Relaxed crystal structures

LiSmO2 (P21/c), relaxed in r2SCAN:
{"group": "P2_1/c", "cell": {"a": 5.686, "b": 5.995, "c": 5.678, "beta": 102.66}, "sites": [["Li", "4e", 0.1631, 0.1393, 0.1781], ["Sm", "4e", 0.2985, 0.5699, 0.196], ["O", "4e", 0.072, 0.6331, 0.7959], ["O", "4e", 0.4142, 0.2387, 0.9834]]}

LiTcO4 (Fd-3m), relaxed in r2SCAN:
{"group": "Fd-3m", "origin": 2, "cell": {"a": 8.632}, "sites": [["Li", "8a", 0.125, 0.125, 0.125], ["Tc", "8b", 0.375, 0.375, 0.375], ["O", "32e", 0.2604, 0.2604, 0.2604]]}

Li4MoTc2O12 (Pnma), relaxed in r2SCAN:
{"group": "Pnma", "cell": {"a": 5.061, "b": 10.39, "c": 17.633}, "sites": [["Li", "4c", 0.1166, 0.75, 0.2493], ["Li", "8d", 0.7357, 0.4162, 0.0206], ["Li", "4c", 0.7675, 0.25, 0.1943], ["Tc", "8d", 0.2893, 0.4713, 0.1537], ["Mo", "4c", 0.7791, 0.75, 0.062], ["O", "4c", 0.8688, 0.75, 0.1592], ["O", "4c", 0.0547, 0.75, 0.9994], ["O", "8d", 0.5838, 0.6124, 0.0429], ["O", "8d", 0.0934, 0.5035, 0.0774], ["O", "8d", 0.0994, 0.3762, 0.2123], ["O", "8d", 0.3671, 0.6094, 0.2017], ["O", "8d", 0.5653, 0.3843, 0.1281]]}

Li7MoTc5O24 (Pmn21), relaxed in r2SCAN:
{"group": "Pmn2_1", "cell": {"a": 10.57, "b": 5.006, "c": 17.83}, "sites": [["Li", "2a", 0, 0.3881, 0.246], ["Li", "4b", 0.3114, 0.4818, 0.0311], ["Li", "4b", 0.3435, 1.0057, 0.482], ["Li", "2a", 0.5, 0.5041, 0.1963], ["Li", "2a", 0.5, 0.0025, 0.3096], ["Tc", "4b", 0.2792, 0.025, 0.1583], ["Tc", "4b", 0.2817, 0.5249, 0.35], ["Mo", "2a", 0, 0.5108, 0.0597], ["Tc", "2a", 0, 0.0348, 0.4492], ["O", "2a", 0, 0.6, 0.1539], ["O", "2a", 0, 0.7919, 0.9978], ["O", "4b", 0.1376, 0.3173, 0.0414], ["O", "4b", 0.244, 0.8299, 0.0819], ["O", "4b", 0.3731, 0.8317, 0.216], ["O", "4b", 0.1471, 0.1187, 0.2049], ["O", "4b", 0.3662, 0.3014, 0.1311], ["O", "2a", 0, 0.1446, 0.3592], ["O", "2a", 0, 0.2996, 0.5115], ["O", "4b", 0.1311, 0.8397, 0.4652], ["O", "4b", 0.2455, 0.3401, 0.4282], ["O", "4b", 0.376, 0.3302, 0.2933], ["O", "4b", 0.1464, 0.6012, 0.3038], ["O", "4b", 0.3633, 0.8095, 0.3757]]}

Li4Pd5O12 (C2/c), relaxed in PBE0:
{"group": "C2/c", "cell": {"a": 8.423, "b": 8.428, "c": 13.313, "beta": 108.73}, "sites": [["Li", "4b", 0, 0.5, 0], ["Li", "8f", 0.1566, 0.1183, 0.073], ["Li", "4e", 0, 0.3883, 0.25], ["Pd", "4d", 0.25, 0.75, 0], ["Pd", "8f", 0.5834, 0.2484, 0.1652], ["Pd", "8f", 0.3314, 0.5001, 0.1653], ["O", "8f", 0.3514, 0.2644, 0.1725], ["O", "8f", 0.0745, 0.9867, 0.174], ["O", "8f", 0.9782, 0.2549, 0.9879], ["O", "8f", 0.2495, 0.9842, 0.9885], ["O", "8f", 0.816, 0.2365, 0.1577], ["O", "8f", 0.0991, 0.5168, 0.1642]]}

LiTcO4 (Cmcm), relaxed in r2SCAN:
{"group": "Cmcm", "cell": {"a": 5.73, "b": 8.545, "c": 6.401}, "sites": [["Li", "4a", 0, 0, 0], ["Tc", "4c", 0, 0.355, 0.25], ["O", "8f", 0, 0.2402, 0.033], ["O", "8g", 0.2453, 0.4725, 0.25]]}

Li11MoTc9O40 (Amm2), relaxed in r2SCAN:
{"group": "Amm2", "cell": {"a": 32.03, "b": 5.751, "c": 8.593}, "sites": [["Li", "2a", 0, 0, 0.665], ["Li", "4c", 0.045, 0, 0.0106], ["Li", "4c", 0.151, 0, 0.0108], ["Li", "4c", 0.2509, 0, 0.0089], ["Li", "4c", 0.3506, 0, 0.0089], ["Li", "4c", 0.4502, 0, 0.0089], ["Mo", "2a", 0, 0, 0.354], ["Tc", "4c", 0.101, 0, 0.652], ["Tc", "4c", 0.2013, 0, 0.3635], ["Tc", "4c", 0.3008, 0, 0.6544], ["Tc", "4c", 0.4004, 0, 0.3633], ["Tc", "2b", 0.5, 0, 0.6544], ["O", "4c", 0.0443, 0, 0.2378], ["O", "4c", 0.0551, 0, 0.7575], ["O", "4c", 0.1428, 0, 0.7735], ["O", "4c", 0.1581, 0, 0.2487], ["O", "4c", 0.2446, 0, 0.2492], ["O", "4c", 0.2574, 0, 0.7688], ["O", "4c", 0.3441, 0, 0.769], ["O", "4c", 0.3571, 0, 0.2488], ["O", "4c", 0.4437, 0, 0.2488], ["O", "4c", 0.4567, 0, 0.7688], ["O", "4d", 0, 0.2428, 0.4864], ["O", "8f", 0.1028, 0.2415, 0.535], ["O", "8f", 0.2012, 0.2446, 0.4803], ["O", "8f", 0.3008, 0.2444, 0.5375], ["O", "8f", 0.4004, 0.2445, 0.4803], ["O", "4e", 0.5, 0.2445, 0.5374]]}

Li9MoTc7O32 (Amm2), relaxed in r2SCAN:
{"group": "Amm2", "cell": {"a": 25.631, "b": 5.756, "c": 8.605}, "sites": [["Li", "2a", 0, 0, 0.665], ["Li", "4c", 0.0561, 0, 0.011], ["Li", "4c", 0.1885, 0, 0.0113], ["Li", "4c", 0.3134, 0, 0.0096], ["Li", "4c", 0.4378, 0, 0.0096], ["Mo", "2a", 0, 0, 0.3543], ["Tc", "4c", 0.1262, 0, 0.6526], ["Tc", "4c", 0.2514, 0, 0.364], ["Tc", "4c", 0.3756, 0, 0.6552], ["Tc", "2b", 0.5, 0, 0.3639], ["O", "4c", 0.0553, 0, 0.2381], ["O", "4c", 0.0688, 0, 0.7578], ["O", "4c", 0.1783, 0, 0.7742], ["O", "4c", 0.1974, 0, 0.2492], ["O", "4c", 0.3055, 0, 0.2497], ["O", "4c", 0.3215, 0, 0.7695], ["O", "4c", 0.4297, 0, 0.7697], ["O", "4c", 0.4459, 0, 0.2495], ["O", "4d", 0, 0.2426, 0.4865], ["O", "8f", 0.1284, 0.2413, 0.5358], ["O", "8f", 0.2513, 0.2444, 0.4806], ["O", "8f", 0.3756, 0.2442, 0.5384], ["O", "4e", 0.5, 0.2443, 0.4807]]}

Li9MoTc7O32 (Cm), relaxed in r2SCAN:
{"group": "Cm", "cell": {"a": 8.584, "b": 5.804, "c": 25.805, "beta": 89.97}, "sites": [["Li", "2a", 0.672, 0, 0.002], ["Li", "2a", -0.0225, 0, 0.0827], ["Li", "2a", -0.0037, 0, 0.9369], ["Li", "2a", -0.0037, 0, 0.1858], ["Li", "2a", -0.0021, 0, 0.8055], ["Li", "2a", -0.0025, 0, 0.3073], ["Li", "2a", -0.0008, 0, 0.6805], ["Li", "2a", -0.0003, 0, 0.4315], ["Li", "2a", -0.0031, 0, 0.556], ["Tc", "2a", 0.3518, 0, -0.0042], ["Mo", "2a", 0.6443, 0, 0.1252], ["Tc", "2a", 0.6407, 0, 0.8738], ["Tc", "2a", 0.3521, 0, 0.2516], ["Tc", "2a", 0.3514, 0, 0.7494], ["Tc", "2a", 0.6453, 0, 0.3763], ["Tc", "2a", 0.6448, 0, 0.6252], ["Tc", "2a", 0.3515, 0, 0.5007], ["O", "2a", 0.2439, 0, 0.0499], ["O", "2a", 0.2298, 0, 0.9434], ["O", "2a", 0.7562, 0, 0.0652], ["O", "2a", 0.7501, 0, 0.9302], ["O", "2a", 0.7661, 0, 0.1782], ["O", "2a", 0.76, 0, 0.8216], ["O", "2a", 0.2393, 0, 0.1977], ["O", "2a", 0.2346, 0, 0.803], ["O", "2a", 0.2352, 0, 0.3052], ["O", "2a", 0.2385, 0, 0.6955], ["O", "2a", 0.7585, 0, 0.3224], ["O", "2a", 0.7612, 0, 0.6788], ["O", "2a", 0.7617, 0, 0.4299], ["O", "2a", 0.7579, 0, 0.5713], ["O", "2a", 0.2386, 0, 0.4468], ["O", "2a", 0.2348, 0, 0.5543], ["O", "4b", 0.4762, 0.2359, -0.0069], ["O", "4b", 0.5246, 0.2476, 0.126], ["O", "4b", 0.5241, 0.2404, 0.8726], ["O", "4b", 0.469, 0.2423, 0.2524], ["O", "4b", 0.4682, 0.2422, 0.7502], ["O", "4b", 0.5283, 0.2421, 0.3769], ["O", "4b", 0.5278, 0.2421, 0.6258], ["O", "4b", 0.4685, 0.2421, 0.5014]]}

Li9MoTc7O32 (Amm2), relaxed in r2SCAN:
{"group": "Amm2", "cell": {"a": 6.438, "b": 11.541, "c": 17.06}, "sites": [["Li", "2a", 0, 0, 0.336], ["Li", "4c", 0.2521, 0, -0.0093], ["Li", "4c", 0.2603, 0, 0.4889], ["Li", "8f", 0.2675, 0.2477, 0.2419], ["Tc", "2a", 0, 0, 0.1687], ["Tc", "2a", 0, 0, 0.6664], ["Tc", "4d", 0, 0.2563, 0.4192], ["Mo", "2b", 0.5, 0, 0.3123], ["Tc", "2b", 0.5, 0, 0.8135], ["Tc", "4e", 0.5, 0.2508, 0.5636], ["O", "4c", 0.2149, 0, 0.1115], ["O", "4c", 0.216, 0, 0.6086], ["O", "8f", 0.2149, 0.2556, 0.3613], ["O", "4c", 0.2732, 0, 0.3711], ["O", "4c", 0.2845, 0, 0.8711], ["O", "8f", 0.2837, 0.2505, 0.6208], ["O", "4d", 0, 0.1182, 0.2317], ["O", "4d", 0, 0.1217, 0.7251], ["O", "4d", 0, 0.131, 0.4745], ["O", "4d", 0, 0.3761, 0.4799], ["O", "4e", 0.5, 0.1248, 0.2525], ["O", "4e", 0.5, 0.1216, 0.7546], ["O", "4e", 0.5, 0.1294, 0.5044], ["O", "4e", 0.5, 0.3734, 0.5052]]}
